Relaxed crystal structures

CaO3 (Aea2), relaxed in r2SCAN:
{"group": "Aea2", "cell": {"a": 5.656, "b": 6.08, "c": 5.607}, "sites": [["Ca", "4a", 0, 0, 0], ["O", "4a", 0, 0, 0.468], ["O", "8b", 0.1319, 0.1465, 0.6217]]}

Ca2Hf7O16 (R-3), relaxed in r2SCAN:
{"group": "R-3", "cell": {"a": 6.327, "c": 26.355}, "sites": [["Ca", "6c", 0, 0, 0.3333], ["Hf", "3a", 0, 0, 0], ["Hf", "18f", 0.0016, 0.3725, 0.8859], ["O", "6c", 0, 0, 0.238], ["O", "6c", 0, 0, 0.4263], ["O", "18f", 0.0076, 0.2882, 0.9596], ["O", "18f", 0.0135, 0.2876, 0.1361]]}

CaHfO3 (Pnma), relaxed in r2SCAN:
{"group": "Pnma", "cell": {"a": 5.734, "b": 7.969, "c": 5.555}, "sites": [["Ca", "4c", 0.0503, 0.25, 0.4869], ["Hf", "4a", 0, 0, 0], ["O", "4c", 0.4616, 0.25, 0.604], ["O", "8d", 0.2013, 0.555, 0.6987]]}

Ca2HfO4 (Pbam), relaxed in r2SCAN:
{"group": "Pbam", "cell": {"a": 5.709, "b": 9.847, "c": 3.263}, "sites": [["Ca", "4g", 0.0668, 0.3195, 0], ["Hf", "2b", 0, 0, 0.5], ["O", "4g", 0.2278, 0.0444, 0], ["O", "4h", 0.1378, 0.8065, 0.5]]}

CaHfO3 (Cmcm), relaxed in r2SCAN:
{"group": "Cmcm", "cell": {"a": 3.148, "b": 10.364, "c": 7.621}, "sites": [["Ca", "4c", 0, 0.26, 0.25], ["Hf", "4a", 0, 0, 0], ["O", "4c", 0, 0.9215, 0.25], ["O", "8f", 0, 0.6278, 0.0598]]}

CaO2 (I4/mmm), relaxed in r2SCAN:
{"group": "I4/mmm", "cell": {"a": 3.268, "c": 6.735}, "sites": [["Ca", "2a", 0, 0, 0], ["O", "4e", 0, 0, 0.389]]}

HfO2 (P21/c), relaxed in r2SCAN:
{"group": "P2_1/c", "cell": {"a": 5.115, "b": 5.181, "c": 5.296, "beta": 99.48}, "sites": [["Hf", "4e", 0.2238, 0.0419, 0.2918], ["O", "4e", 0.0519, 0.7424, 0.5216], ["O", "4e", 0.4302, 0.1667, 0.6556]]}
